Relaxed structures from a DFT study of these cases:
- N on O's site with added F near the interface of amorphous Al2O3 on amorphous InGaZnO4
- N on O's site near the interface of amorphous Al2O3 on amorphous InGaZnO4

They can include metastable forms and reference structures, such as a clean host or a free molecule. Learned potentials proposed many of the starting structures, and made any amorphous part.

A periodic cell (Al52FGa20In20NO157Zn20, charge -1, net moment 1 μB), relaxed in r2SCAN:
271
Lattice="11 0 0 0 11 0 0 0 25.6374" pbc="T T T"
Ga 8.298 3.727 0.307
O 7.599 9.474 0.279
O 0.286 9.906 0.266
In 2.575 3.923 0.51
Zn 6.875 0.235 0.589
Zn 3.603 0.497 0.66
O 5.739 7.184 0.763
Ga 5.698 5.271 1.083
O 8.984 5.307 1.071
In 10.96 6.116 1.139
In 3.57 7.482 1.12
In 9.432 9.073 1.122
O 5.871 3.196 1.184
O 1.385 7.697 1.163
O 3.846 5.359 1.35
O 3.095 2.169 1.612
O 9.06 2.633 1.601
O 3.37 9.752 1.554
Zn 10.966 2.857 1.672
O 0.413 0.939 1.76
Zn 1.505 9.629 1.846
O 5.699 0.263 2.187
O 0.911 4.448 2.198
O 9.745 7.482 2.549
Ga 5.815 2.046 2.561
O 8.877 10.448 2.681
O 6.416 5.49 2.868
Zn 8.509 5.759 2.928
O 4.319 7.704 3.134
Ga 10.453 0.256 3.168
Ga 2.89 1.972 3.406
In 4.415 9.879 3.394
Zn 8.831 2.781 3.511
O 0.518 9.686 3.544
O 7.142 1.93 3.845
O 1.205 6.691 3.791
O 4.628 2.635 3.883
Zn 4.994 4.657 3.998
Ga 1.362 4.819 3.979
Ga 10.861 7.923 3.972
O 3.012 0.292 4.083
In 6.157 7.313 4.114
O 9.275 4.484 4.233
O 1.685 2.923 4.35
In 7.616 10.917 4.439
O 10.069 1.475 4.45
Zn 3.001 7.088 4.506
O 6.138 9.406 4.499
O 3.215 5.122 4.621
O 8.021 6.921 4.912
Zn 1.781 10.133 5.025
O 3.162 8.822 5.293
Ga 5.726 2.331 5.51
O 6.168 4.141 5.523
Zn 0.084 2.716 5.622
O 0.741 4.709 5.835
O 10.716 8.041 5.776
O 8.936 10.151 5.849
In 8.194 4.988 5.897
O 5.222 6.698 5.951
O 6.722 0.945 6.146
In 2.736 3.912 6.342
O 4.13 2.231 6.562
In 8.714 8.206 6.596
Zn 0.186 6.317 6.686
O 0.998 10.603 6.733
In 4.633 8.48 6.763
In 9.991 0.307 7.217
Zn 2.745 0.773 7.184
O 1.482 2.396 7.16
O 9.751 2.437 7.15
Zn 5.604 5.272 7.309
O 9.304 6.247 7.332
O 4.33 10.441 7.45
O 1.624 7.283 7.563
O 6.858 8.746 7.591
Ga 0.879 8.955 7.647
O 7.426 4.359 7.753
In 6.419 10.894 7.91
O 3.949 4.428 8.016
O 10.142 8.939 8.413
In 8.072 2.535 8.524
Ga 4.316 2.627 8.503
O 8.381 0.343 8.596
O 6.022 1.921 8.744
In 0.248 2.997 8.76
O 4.28 8.105 8.842
Zn 8.476 5.503 8.985
O 3.282 1.146 9.131
O 2.011 9.573 9.089
O 5.956 5.974 9.226
O 10.888 0.967 9.324
Ga 3.885 9.939 9.308
Zn 2.286 7.379 9.351
In 6.351 8.037 9.539
O 9.48 3.871 9.619
O 5.758 10.168 9.893
Zn 1.609 0.319 9.986
O 1.627 3.946 9.962
Ga 9.925 8.015 10.046
O 8.257 7.07 10.161
Ga 4.637 5.269 10.266
O 4.493 3.398 10.418
O 0.391 6.998 10.406
In 9.344 0.249 10.579
Zn 5.959 1.893 10.699
O 7.913 1.857 10.71
O 3.12 6.328 10.713
Ga 2.768 3.026 11.149
N 3.378 9.335 11.325
O 9.253 9.312 11.263
F 0.699 10.096 11.388
O 2.064 1.42 11.552
In 1.118 5.368 11.553
In 9.165 3.159 11.676
Ga 4.125 7.52 11.893
Zn 5.205 10.348 11.909
O 5.337 5.968 11.966
Zn 7.426 6.41 11.991
O 5.784 8.507 12.121
O 5.178 1.2 12.268
O 0.006 3.631 12.285
O 10.031 1.051 12.51
O 2.746 4.227 12.532
O 8.066 4.694 12.46
Ga 1.931 9.252 12.645
Ga 0.862 1.228 12.884
Ga 9.63 8.933 13.046
Zn 4.349 4.782 13.346
O 8.181 7.752 13.312
O 0.388 8.299 13.289
O 3.113 7.771 13.413
O 0.487 5.638 13.579
Ga 5.953 1.931 13.736
O 7.797 2.204 13.799
O 1.624 10.723 13.761
O 5.847 3.765 13.937
Ga 6.601 8.554 13.851
Al 0.066 3.993 14.091
Al 7.69 4.085 14.08
O 6.42 10.34 14.105
O 0.76 2.318 14.347
Al 0.582 7.043 14.54
O 9.531 10.018 14.535
In 9.349 1.143 14.769
O 9.403 3.845 14.837
O 7.377 5.599 15.056
O 4.074 5.747 15.16
Al 3.55 7.557 15.181
O 5.659 7.673 15.24
O 5.373 1.485 15.464
O 10.17 7.312 15.548
O 3.213 9.34 15.49
Al 1.859 10.472 15.476
O 1.931 6.81 15.603
Al 6.318 0.001 15.721
O 3.046 3.402 15.779
Al 5.737 5.807 15.83
O 0.685 4.265 15.933
Al 2.419 5.083 16.012
Al 8.607 6.554 15.987
Al 9.805 9.048 16.027
Al 1.378 2.496 16.082
O 7.949 0.369 16.279
O 2.202 0.946 16.319
O 8.147 8.309 16.318
O 0.468 9.719 16.35
Al 4.578 2.81 16.426
O 10.487 1.924 16.528
Al 9.754 3.624 16.672
O 5.669 4.205 16.76
O 5.602 9.824 16.794
Al 6.491 8.266 16.995
Al 3.947 9.383 17.106
O 8.02 2.918 17.23
O 8.928 5.232 17.154
O 3.987 7.634 17.238
O 6.636 6.441 17.376
Al 7.236 4.464 17.595
Al 7.92 1.266 17.801
O 2.489 5.287 17.786
O 4.249 2.014 17.95
O 1.527 2.632 18.035
O 2.784 10.227 17.987
Al 1.008 9.652 18.095
Al 2.624 1.077 18.2
Al 2.783 6.943 18.355
O 10.303 3.579 18.48
O 1.368 7.978 18.489
O 6.466 0.65 18.591
O 10.199 9.167 18.574
Al 10.863 1.85 18.663
Al 1.184 4.359 18.662
O 6.794 8.564 18.726
O 0.835 0.277 18.841
O 9.284 0.894 18.842
O 0.133 5.784 18.919
Al 9.455 5.107 19.218
Al 7.221 6.862 19.181
O 7.477 4.827 19.317
O 8.965 6.895 19.324
Al 10.719 7.494 19.263
Al 5.097 1.616 19.493
Al 6.33 10.1 19.652
Al 9.424 10.331 19.683
O 4.663 9.375 19.863
O 3.333 0.996 19.954
O 3.453 6.779 19.968
O 1.921 4.262 20.342
O 5.983 2.912 20.442
O 5.951 6.46 20.358
O 0.442 1.975 20.457
O 7.911 10.106 20.498
Al 0.937 0.24 20.736
Al 6.154 4.709 20.806
Al 4.878 7.853 20.846
O 5.642 0.471 20.865
O 9.759 4.755 20.944
O 2.037 9.791 20.86
Al 3.731 10.506 20.904
O 0.116 7.534 20.998
Al 2.946 5.531 21.083
O 10.388 10.441 21.113
Al 1.319 3.033 21.49
O 4.378 4.652 21.677
Al 6.602 1.736 21.809
Al 0.03 5.834 21.811
Al 1.671 8.198 21.802
O 6.198 8.629 21.852
O 3.557 8.184 22.088
O 8.276 2.375 22.239
O 1.779 6.277 22.171
Al 7.575 9.605 22.163
O 7.2 4.907 22.316
Al 8.885 4.225 22.406
O 1.002 0.503 22.543
O 2.703 2.491 22.529
O 0.407 3.976 22.638
O 3.882 10.934 22.721
Al 4.147 3.426 22.937
Al 10.601 10.257 22.895
O 7.014 0.13 23.028
O 9.069 9.094 23.015
O 5.634 2.488 23.115
O 9.771 5.973 23.095
Al 2.491 0.862 23.304
O 0.771 8.884 23.3
Al 6.593 5.782 23.746
Al 4.155 7.909 23.695
Al 5.36 10.788 23.703
O 5.024 6.43 23.758
Al 9.267 7.486 23.797
Al 8.688 1.702 23.853
O 10.002 0.535 24.2
O 9.315 3.541 24.212
Al 0.106 3.905 24.339
O 7.593 7.165 24.281
O 5.311 9.146 24.398
O 4.066 3.499 24.704
O 2.815 8.013 24.806
O 2.162 0.52 24.964
Al 5.719 2.66 25.008
Al 1.048 8.392 25.034
O 5.183 0.836 25.144
O 6.701 4.595 25.109
O 7.5 1.947 25.166
O 1.011 5.122 25.212
O 10.276 7.666 25.25
Al 6.552 8.219 25.269
O 0.587 2.561 25.37
Al 0.461 0.732 25.521

A periodic cell (Al52FGa20In20NO157Zn20, charge +2), relaxed in r2SCAN:
271
Lattice="11 0 0 0 11 0 0 0 25.6374" pbc="T T T"
O 0.274 9.914 0.233
Ga 8.296 3.714 0.309
O 7.578 9.434 0.25
In 2.555 3.906 0.464
Zn 6.959 0.217 0.632
Zn 3.54 0.541 0.631
O 5.725 7.152 0.734
Ga 5.67 5.228 1.03
In 9.434 9.057 1.042
O 8.981 5.279 1.104
In 10.949 6.119 1.072
In 3.525 7.439 1.083
O 1.368 7.718 1.124
O 5.845 3.136 1.166
O 3.828 5.33 1.3
O 3.377 9.795 1.498
O 3.079 2.177 1.618
O 9.087 2.609 1.583
O 0.418 0.96 1.74
Zn 10.99 2.884 1.66
Zn 1.51 9.672 1.786
O 0.929 4.489 2.159
O 5.881 0.183 2.37
O 9.774 7.483 2.487
O 8.841 10.525 2.491
Ga 5.815 2.029 2.561
O 6.411 5.36 2.795
Zn 8.593 5.729 2.974
Ga 10.417 0.241 3.092
O 4.257 7.689 3.055
Ga 2.822 1.97 3.402
In 4.297 9.854 3.367
Zn 8.832 2.774 3.463
O 0.52 9.722 3.483
O 1.347 6.769 3.738
Ga 10.952 7.935 3.836
O 7.153 2.004 3.854
O 4.599 2.57 3.873
Ga 1.489 4.909 3.892
In 6.114 7.182 3.893
Zn 5.036 4.553 3.95
O 2.926 0.301 4.093
In 7.389 10.855 4.128
O 1.672 3.01 4.337
O 9.44 4.389 4.279
O 10.162 1.455 4.449
O 6.035 9.242 4.467
O 3.305 5.1 4.585
Zn 3.113 7.082 4.589
O 7.97 6.728 4.738
Zn 1.708 10.095 5.054
O 3.188 8.901 5.239
O 8.843 10.115 5.433
Ga 5.664 2.257 5.483
Zn 10.998 3.127 5.487
O 6.178 4.065 5.542
O 10.671 8.092 5.615
O 0.891 4.93 5.8
O 5.124 6.752 5.795
O 6.418 0.676 5.923
In 8.291 4.829 5.933
In 8.667 8.17 6.221
In 2.746 3.951 6.32
In 9.872 0.622 6.425
In 4.942 8.72 6.375
O 4.051 2.207 6.559
Zn 0.205 6.496 6.605
O 0.885 10.695 6.742
O 9.674 2.771 6.929
Zn 2.514 0.927 7.121
O 1.375 2.536 7.119
Zn 5.652 5.339 7.097
O 9.306 6.309 7.22
O 6.92 8.729 7.295
O 1.5 7.572 7.591
O 4.466 10.317 7.597
O 7.428 4.41 7.8
Ga 0.764 9.228 7.935
In 6.571 10.88 7.855
O 8.554 0.582 8.029
O 4.051 4.407 7.996
Ga 4.355 2.537 8.46
In 8.113 2.606 8.523
O 6.041 1.808 8.727
O 10.068 9.049 8.674
In 0.203 2.988 8.772
Zn 8.653 5.517 8.922
O 5.898 6.19 8.893
O 3.172 1.129 9.018
Zn 2.009 7.021 9.266
In 6.724 8.072 9.299
Ga 3.72 10.128 9.286
O 1.896 9.697 9.364
O 10.759 1.112 9.644
O 9.504 3.883 9.648
O 4.649 8.533 9.629
Ga 4.64 5.194 9.786
O 7.112 10.049 9.822
O 1.641 3.906 9.958
In 9.072 10.874 10.016
Zn 1.477 0.464 10.112
O 8.398 7.014 10.187
Ga 10.031 7.969 10.208
O 4.546 3.352 10.317
O 3.244 6.248 10.394
O 0.431 6.841 10.466
O 7.978 1.729 10.578
Zn 6.054 1.893 10.74
Ga 2.836 3.006 11.116
F 3.788 10.518 11.135
Ga 4.464 7.594 11.193
O 9.841 9.408 11.385
O 2.025 1.46 11.643
In 1.089 5.233 11.629
O 5.509 6.068 11.645
In 9.213 2.913 11.71
Zn 7.535 6.342 11.94
O 5.219 1.496 12.396
O 10.979 3.626 12.374
O 8.173 4.623 12.408
N 2.938 7.989 12.397
O 2.821 4.249 12.453
O 5.29 8.68 12.508
Zn 5.211 10.604 12.57
O 10.013 1.147 12.848
Ga 0.834 1.441 13.025
Zn 4.404 5.056 13.014
O 2.82 6.995 13.108
O 8.053 7.9 13.134
Ga 9.591 9.019 13.165
Ga 1.896 9.296 13.398
O 0.339 8.314 13.558
O 0.537 5.675 13.689
Ga 5.883 2.288 13.883
O 7.709 2.363 13.9
Ga 6.509 8.523 13.932
O 5.83 4.173 14.046
O 1.525 10.939 13.968
Al 7.877 4.197 14.084
Al 0.09 4.049 14.185
O 6.348 10.341 14.217
O 1.034 2.575 14.397
O 9.431 10.009 14.672
Al 0.506 7.009 14.78
In 9.246 1.141 14.856
O 9.463 3.857 14.904
O 3.014 9.144 14.961
O 7.51 5.679 15.06
O 3.998 5.818 15.154
O 5.631 7.606 15.333
O 5.316 1.581 15.503
Al 5.744 5.521 15.474
Al 3.627 7.562 15.59
Al 2.005 10.484 15.733
Al 6.198 0.043 15.817
O 1.924 6.865 15.784
O 10.109 7.296 15.778
O 3.069 3.482 15.883
Al 1.418 2.573 16.135
O 0.673 4.34 16.089
Al 2.411 5.114 16.075
Al 9.772 9.066 16.168
O 7.836 0.414 16.332
O 2.3 1.066 16.347
Al 8.511 6.597 16.257
O 8.082 8.391 16.364
O 0.476 9.719 16.355
O 10.523 1.935 16.519
Al 4.541 2.849 16.539
Al 9.775 3.62 16.733
O 5.682 4.222 16.754
O 5.464 9.789 16.824
Al 6.447 8.225 16.991
O 8.006 2.914 17.297
O 8.948 5.184 17.261
O 6.809 6.434 17.414
O 3.929 7.705 17.396
Al 7.224 4.478 17.635
O 2.717 10.162 17.62
Al 7.871 1.266 17.872
O 2.506 5.268 17.858
Al 4.184 9.363 17.949
O 4.264 2.025 18.033
O 1.534 2.632 18.082
Al 0.955 9.622 18.069
Al 2.615 1.111 18.195
Al 2.679 6.902 18.425
O 10.322 3.556 18.532
O 10.136 9.151 18.493
O 1.347 8.012 18.604
O 6.443 0.573 18.675
Al 10.877 1.833 18.663
Al 1.146 4.352 18.669
O 0.885 0.239 18.818
O 9.309 0.883 18.812
O 6.668 8.532 18.762
O 0.12 5.799 18.915
Al 9.445 5.089 19.225
Al 7.201 6.834 19.215
Al 10.677 7.484 19.3
O 7.444 4.792 19.373
O 8.939 6.896 19.367
Al 5.097 1.548 19.54
O 4.515 9.378 19.698
Al 9.453 10.34 19.656
Al 6.356 10.004 19.844
O 3.313 0.884 19.919
O 3.438 6.762 20.001
O 0.45 1.929 20.447
O 1.879 4.264 20.36
O 5.934 6.419 20.399
O 5.99 2.823 20.489
O 7.979 10.198 20.527
Al 0.972 0.212 20.721
Al 6.157 4.645 20.812
Al 4.834 7.783 20.791
O 5.553 0.377 20.921
O 9.76 4.738 20.945
O 2.056 9.764 20.868
O 0.098 7.504 21.025
Al 3.731 10.482 21
Al 2.944 5.483 21.107
O 10.444 10.367 21.067
Al 1.297 3.007 21.482
O 6.189 8.809 21.491
O 4.379 4.588 21.665
Al 6.607 1.67 21.843
Al 0.044 5.798 21.82
Al 1.658 8.182 21.797
O 3.608 8.251 22.05
O 8.275 2.338 22.249
O 1.806 6.289 22.186
Al 7.596 9.624 22.158
O 7.192 4.853 22.32
Al 8.881 4.197 22.394
O 0.988 0.491 22.527
O 2.693 2.466 22.501
O 0.407 3.965 22.629
O 3.856 10.933 22.792
Al 4.149 3.368 22.927
Al 10.609 10.246 22.867
O 6.992 0.1 23.032
O 9.063 9.074 22.991
O 5.616 2.397 23.142
O 9.778 5.93 23.103
Al 2.455 0.868 23.31
O 0.774 8.883 23.282
Al 6.583 5.74 23.728
O 5.026 6.422 23.671
Al 4.142 7.892 23.669
Al 9.264 7.457 23.757
Al 5.35 10.797 23.75
Al 8.709 1.712 23.866
O 10 0.526 24.186
O 9.306 3.531 24.214
O 7.577 7.146 24.216
Al 0.09 3.922 24.323
O 5.361 9.099 24.282
O 4.062 3.447 24.693
O 2.815 8.015 24.776
O 2.123 0.539 24.96
Al 5.714 2.603 25.019
Al 1.044 8.399 25.006
O 6.689 4.569 25.106
O 5.21 0.779 25.236
O 7.509 1.921 25.175
O 1.016 5.139 25.169
O 10.27 7.657 25.205
Al 6.547 8.181 25.238
O 0.58 2.582 25.357
Al 0.425 0.746 25.504

A periodic cell (Al52FGa20In20NO157Zn20), relaxed in r2SCAN:
271
Lattice="11 0 0 0 11 0 0 0 25.6374" pbc="T T T"
O 7.56 9.419 0.229
O 0.273 9.893 0.182
Ga 8.295 3.706 0.283
In 2.534 3.9 0.443
Zn 6.938 0.2 0.635
Zn 3.53 0.561 0.653
O 5.729 7.134 0.739
Ga 5.647 5.203 1.024
In 9.425 9.05 1.006
O 8.95 5.287 1.069
In 10.928 6.104 1.068
In 3.517 7.439 1.067
O 1.356 7.703 1.099
O 5.787 3.121 1.15
O 3.804 5.332 1.26
O 3.364 9.797 1.488
O 3.023 2.189 1.633
O 9.092 2.614 1.554
Zn 10.995 2.865 1.638
O 0.39 0.935 1.688
Zn 1.496 9.668 1.754
O 0.919 4.479 2.146
O 5.845 0.186 2.356
O 9.757 7.481 2.455
O 8.819 10.508 2.451
Ga 5.814 2.036 2.564
O 6.376 5.337 2.787
Ga 10.399 0.22 3.049
Zn 8.563 5.74 2.95
O 4.231 7.694 3.034
Ga 2.791 1.994 3.428
Zn 8.855 2.789 3.448
O 0.51 9.714 3.45
In 4.254 9.859 3.376
O 1.339 6.784 3.702
O 7.183 1.998 3.797
Ga 10.929 7.933 3.808
O 4.585 2.553 3.871
Ga 1.467 4.923 3.881
In 6.089 7.183 3.86
Zn 5.024 4.546 3.983
O 2.864 0.304 4.072
In 7.355 10.867 4.101
O 9.442 4.441 4.206
O 10.184 1.45 4.379
O 1.635 3.031 4.369
O 6.013 9.245 4.441
O 3.28 5.103 4.561
Zn 3.104 7.087 4.585
O 7.932 6.728 4.709
Zn 1.671 10.082 5.069
O 3.181 8.915 5.227
O 8.786 10.13 5.42
Ga 5.569 2.249 5.534
Zn 10.931 3.218 5.514
O 6.151 4.032 5.55
O 10.623 8.13 5.57
O 0.872 5.013 5.784
O 5.087 6.757 5.752
O 6.386 0.685 5.895
In 8.284 4.763 5.923
In 8.614 8.165 6.198
In 9.797 0.691 6.343
In 2.685 4.014 6.35
In 4.957 8.722 6.371
O 3.925 2.225 6.525
O 9.341 2.849 6.627
Zn 0.191 6.584 6.609
O 0.833 10.746 6.732
Zn 2.333 1.06 7.089
O 1.154 2.658 7.136
Zn 5.623 5.365 7.098
O 9.302 6.327 7.171
O 6.906 8.732 7.324
O 1.484 7.688 7.579
O 4.529 10.325 7.577
O 7.377 4.501 7.817
In 6.617 10.907 7.849
O 4.029 4.432 7.947
O 8.615 0.647 8.034
Ga 0.773 9.333 8.018
Ga 4.316 2.594 8.465
In 8.089 2.668 8.474
O 6.032 1.865 8.622
O 10.089 9.156 8.741
O 5.836 6.289 8.833
O 3.049 1.236 8.904
Zn 8.615 5.614 8.886
In 0.311 3.115 8.986
Zn 2.004 6.986 9.198
Ga 3.75 10.195 9.224
In 6.596 8.137 9.408
O 1.927 9.828 9.421
O 9.492 3.938 9.537
O 4.506 8.57 9.732
O 10.768 1.24 9.797
O 7.18 10.083 9.783
Ga 4.728 5.272 9.889
O 1.8 3.999 9.995
In 9.104 10.927 10.043
Zn 1.523 0.595 10.138
O 8.367 7.071 10.173
Ga 10.016 8.008 10.234
O 4.591 3.387 10.298
O 3.225 6.231 10.327
O 0.407 6.862 10.391
F 4.633 0.111 10.583
O 7.979 1.799 10.559
Zn 6.026 1.895 10.714
Ga 2.888 3.11 11.206
Ga 4.268 7.675 11.361
O 9.836 9.428 11.442
In 9.296 3.009 11.621
O 5.511 6.14 11.558
O 2.154 1.489 11.707
In 1.438 5.657 11.827
Zn 7.517 6.343 11.918
O 0.03 3.927 12.175
O 5.439 8.807 12.332
O 8.161 4.619 12.408
O 5.284 1.586 12.468
O 2.954 4.328 12.53
N 2.74 7.609 12.5
Zn 5.359 10.693 12.519
O 10.077 1.317 12.859
Ga 0.925 1.348 13.075
Zn 4.467 5.255 13.162
O 8.058 7.842 13.156
Ga 9.586 8.943 13.208
Ga 1.922 9.038 13.405
O 3.545 7.007 13.596
O 0.256 8.198 13.692
Ga 5.904 2.382 13.947
Al 0.09 4.032 13.94
O 0.782 5.608 13.918
Ga 6.475 8.519 13.857
O 1.468 10.765 13.876
O 7.734 2.416 14.041
O 5.857 4.246 14.111
Al 7.935 4.234 14.11
O 6.411 10.339 14.199
O 1.06 2.634 14.355
O 9.424 9.998 14.677
In 9.242 1.124 14.852
O 9.581 3.959 14.872
Al 0.519 6.949 14.959
O 2.972 9.132 15.019
O 7.563 5.667 15.117
O 5.663 7.621 15.288
Al 3.656 7.489 15.433
O 5.325 1.558 15.511
O 4.098 5.723 15.558
Al 5.826 5.505 15.67
Al 1.933 10.436 15.665
Al 6.218 0.028 15.787
O 3.051 3.408 15.927
O 1.959 6.832 15.931
O 10.12 7.261 15.935
Al 1.394 2.538 16.139
Al 2.495 5.075 16.175
Al 9.738 9.054 16.191
O 7.854 0.344 16.345
O 2.24 1.001 16.3
Al 8.51 6.575 16.334
O 10.532 1.908 16.436
O 8.07 8.363 16.41
O 0.44 9.705 16.378
O 0.713 4.279 16.464
Al 4.538 2.787 16.563
Al 9.869 3.614 16.716
O 5.751 4.072 16.832
O 5.474 9.815 16.82
Al 6.391 8.212 16.952
O 8.084 2.823 17.285
O 8.933 5.119 17.298
O 6.746 6.382 17.375
O 3.992 7.729 17.363
Al 7.276 4.325 17.673
O 2.699 10.165 17.68
Al 7.896 1.197 17.872
Al 4.18 9.368 17.915
O 4.24 1.913 18.026
O 2.602 5.221 17.952
O 1.522 2.516 18.134
Al 0.953 9.585 18.079
Al 2.591 1.029 18.189
Al 2.723 6.909 18.34
Al 1.121 4.32 18.514
O 10.13 9.102 18.511
O 10.299 3.483 18.572
O 1.348 7.97 18.595
O 6.462 0.549 18.701
Al 10.883 1.796 18.749
O 6.649 8.488 18.746
O 9.321 0.83 18.829
O 0.845 0.176 18.873
O 0.097 5.755 18.888
Al 9.447 5.038 19.218
Al 7.172 6.789 19.176
O 8.912 6.847 19.333
Al 10.67 7.433 19.266
O 7.428 4.734 19.385
Al 5.074 1.495 19.543
O 4.522 9.371 19.684
Al 9.465 10.289 19.668
Al 6.358 9.968 19.823
O 3.289 0.847 19.955
O 3.433 6.782 19.969
O 1.838 4.241 20.31
O 5.924 6.386 20.383
O 0.422 1.87 20.519
O 5.952 2.792 20.484
O 7.978 10.147 20.522
Al 0.968 0.159 20.752
Al 6.13 4.616 20.794
Al 4.825 7.763 20.752
O 5.554 0.342 20.932
O 9.738 4.706 20.946
O 2.045 9.711 20.872
Al 2.92 5.459 21.011
O 0.071 7.458 21.002
Al 3.72 10.43 21.002
O 10.431 10.324 21.096
Al 1.302 3.007 21.448
O 6.181 8.771 21.493
O 4.349 4.572 21.632
Al 6.58 1.645 21.828
Al 0.042 5.756 21.793
Al 1.646 8.129 21.765
O 3.615 8.235 22.034
O 1.812 6.259 22.139
O 8.246 2.312 22.234
Al 7.583 9.594 22.152
O 7.165 4.825 22.312
Al 8.849 4.166 22.378
O 2.679 2.436 22.483
O 0.994 0.405 22.566
O 0.426 3.959 22.613
O 3.852 10.902 22.795
Al 4.127 3.355 22.901
Al 10.599 10.194 22.879
O 6.992 0.077 23.041
O 9.043 9.041 23.001
O 5.595 2.382 23.13
O 9.78 5.895 23.098
Al 2.459 0.848 23.308
O 0.75 8.806 23.263
Al 4.138 7.868 23.647
Al 6.566 5.712 23.72
O 5.011 6.394 23.688
Al 9.258 7.42 23.744
Al 8.673 1.673 23.848
Al 5.344 10.77 23.75
O 9.975 0.503 24.177
O 9.289 3.506 24.184
O 7.569 7.111 24.207
Al 0.071 3.921 24.295
O 5.354 9.071 24.276
O 4.037 3.432 24.67
O 2.813 8.001 24.759
O 2.131 0.551 24.966
Al 5.692 2.59 25.005
Al 1.036 8.361 24.985
O 6.672 4.541 25.095
O 5.193 0.763 25.229
O 7.488 1.908 25.169
O 0.99 5.135 25.156
O 10.252 7.633 25.197
Al 6.54 8.152 25.227
O 0.566 2.577 25.323
Al 0.416 0.737 25.466
